Relaxed surfaces of NbIn4 (Im-3m)

Miller indices refer to the conventional cell with roughly a = 6.5 Å. A slab's termination, or an adsorbate's site, needn't be the most stable one. Unless it was free, the lattice is the bulk crystal's, which may come from another functional.

A (110) slab (24 In and 6 Nb atoms), relaxed in r2SCAN:
30
Lattice="6.5239 0 0 0 9.2261 0 0 0 28.6192" pbc="T T F"
In 3.04 0 8.712
In 6.302 4.613 8.712
Nb 6.305 0 9.668
Nb 3.043 4.613 9.668
In 1.411 2.307 9.858
In 4.673 2.306 9.858
In 1.411 6.919 9.858
In 4.673 6.92 9.858
In 1.37 0 12.045
In 4.715 0 12.044
In 1.453 4.613 12.044
In 4.632 4.613 12.045
Nb 3.043 0 14.31
In 1.41 2.305 14.31
In 4.672 2.308 14.31
Nb 6.305 4.613 14.31
In 1.41 6.921 14.31
In 4.672 6.918 14.31
In 1.37 0 16.574
In 4.715 0 16.575
In 1.453 4.613 16.575
In 4.632 4.613 16.574
In 1.411 2.307 18.761
In 4.673 2.306 18.761
In 1.411 6.919 18.761
In 4.673 6.92 18.761
Nb 6.305 0 18.951
Nb 3.043 4.613 18.951
In 3.04 0 19.907
In 6.302 4.613 19.907

A (110) slab (24 In and 6 Nb atoms), relaxed in r2SCAN with the first 10 atoms held:
30
Lattice="6.5239 0 0 0 9.2261 0 0 0 26.3127" pbc="T T F"
Nb 0 0 12.003
In 1.631 2.307 12.003
In 4.893 2.307 12.003
Nb 3.262 4.613 12.003
In 1.631 6.92 12.003
In 4.893 6.92 12.003
In 1.631 0 14.31
In 4.893 0 14.31
In 1.631 4.613 14.31
In 4.893 4.613 14.31
Nb 3.262 0 7.398
Nb 0 4.613 7.398
In 1.631 2.307 7.634
In 4.893 2.307 7.634
In 1.631 6.92 7.634
In 4.893 6.92 7.634
In 1.66 0 9.746
In 4.864 0 9.746
In 1.602 4.613 9.746
In 4.922 4.613 9.746
In 1.631 2.307 16.519
In 4.893 2.307 16.519
In 1.631 6.92 16.519
In 4.893 6.92 16.519
Nb 3.262 0 16.64
Nb 0 4.613 16.64
In 1.422 0 18.671
In 5.102 0 18.671
In 1.84 4.613 18.671
In 4.684 4.613 18.671

A (321) slab (48 In and 12 Nb atoms), relaxed in r2SCAN with the first 20 atoms held:
60
Lattice="11.2997 0 0 3.7666 14.0931 0 0 0 24.3697" pbc="T T F"
In 6.591 5.033 10.877
In 12.241 5.033 10.877
Nb 5.65 12.08 10.877
In 8.475 12.08 10.877
Nb 11.3 12.08 10.877
In 14.125 12.08 10.877
In 4.708 2.517 11.749
In 10.358 2.517 11.749
In 6.591 9.563 11.749
In 12.241 9.563 11.749
In 2.825 0 12.621
In 8.475 0 12.621
Nb 1.883 7.047 12.621
In 4.708 7.047 12.621
Nb 7.533 7.047 12.621
In 10.358 7.047 12.621
In 2.825 4.53 13.493
In 8.475 4.53 13.493
In 4.708 11.577 13.493
In 10.358 11.577 13.493
Nb 3.767 8.038 7.446
Nb 9.417 8.038 7.446
In 6.551 8.018 7.746
In 12.201 8.018 7.746
In 4.486 0.871 7.773
In 10.136 0.871 7.773
In 4.626 5.574 8.41
In 10.276 5.574 8.41
In 6.647 12.721 8.414
In 12.297 12.721 8.414
Nb 5.627 3.035 9.124
Nb 11.277 3.035 9.124
In 4.648 10.085 9.168
In 10.298 10.085 9.168
In 2.823 3.055 9.3
In 8.473 3.055 9.3
In 0.945 0.544 10.094
In 6.595 0.544 10.094
In 2.906 7.523 10.057
In 8.556 7.523 10.057
In 0.84 2.092 14.319
In 6.49 2.092 14.319
Nb 3.659 1.907 14.433
Nb 9.309 1.907 14.433
In 3.039 9.138 14.354
In 8.689 9.138 14.354
In 6.392 5.949 15.062
In 12.042 5.949 15.062
In 5.866 8.851 15.129
In 11.516 8.851 15.129
In 8.724 13.564 15.277
In 14.374 13.564 15.277
In 5.906 13.809 15.921
In 11.556 13.809 15.921
In 4.647 3.932 16.02
In 10.297 3.932 16.02
Nb 4.4 11.124 16.121
Nb 10.05 11.124 16.121
In 7.274 11.094 16.555
In 12.924 11.094 16.555

A (310) slab (40 In and 10 Nb atoms), relaxed in r2SCAN:
50
Lattice="6.5239 0 0 0 20.6303 0 0 0 25.0951" pbc="T T F"
Nb 6.39 8.189 7.485
In 1.635 10.174 8.288
In 4.622 10.174 8.288
In 1.377 20.387 8.571
In 4.88 20.387 8.57
In 3.129 2.218 8.816
In 6.391 12.594 8.813
Nb 6.39 2.027 9.399
Nb 3.128 12.361 9.357
In 1.494 7.228 9.546
In 4.763 7.228 9.546
In 1.468 17.712 9.565
In 4.789 17.712 9.564
In 1.6 14.561 10.406
In 4.657 14.561 10.406
In 1.421 4.168 10.532
In 4.836 4.168 10.532
In 1.551 11.292 11.461
In 4.706 11.292 11.461
Nb 6.39 16.496 11.496
In 1.44 1.026 11.551
In 4.816 1.026 11.551
Nb 3.128 6.16 11.554
In 1.498 8.25 12.544
In 4.76 8.25 12.544
In 1.497 18.565 12.545
In 4.759 18.565 12.544
Nb 6.391 10.34 13.534
In 1.555 15.474 13.538
In 4.703 15.473 13.538
Nb 3.128 0.004 13.593
In 1.444 5.207 13.627
In 4.813 5.208 13.627
In 1.575 12.331 14.556
In 4.684 12.332 14.557
In 1.395 1.938 14.683
In 4.862 1.938 14.682
In 1.501 9.271 15.542
In 4.756 9.272 15.542
In 1.527 19.417 15.524
In 4.731 19.417 15.524
Nb 6.39 4.139 15.731
Nb 3.129 14.472 15.69
In 3.129 3.906 16.276
In 6.392 14.281 16.273
In 1.619 16.743 16.518
In 4.641 16.742 16.519
In 1.36 6.325 16.801
In 4.897 6.326 16.801
Nb 3.129 8.311 17.604
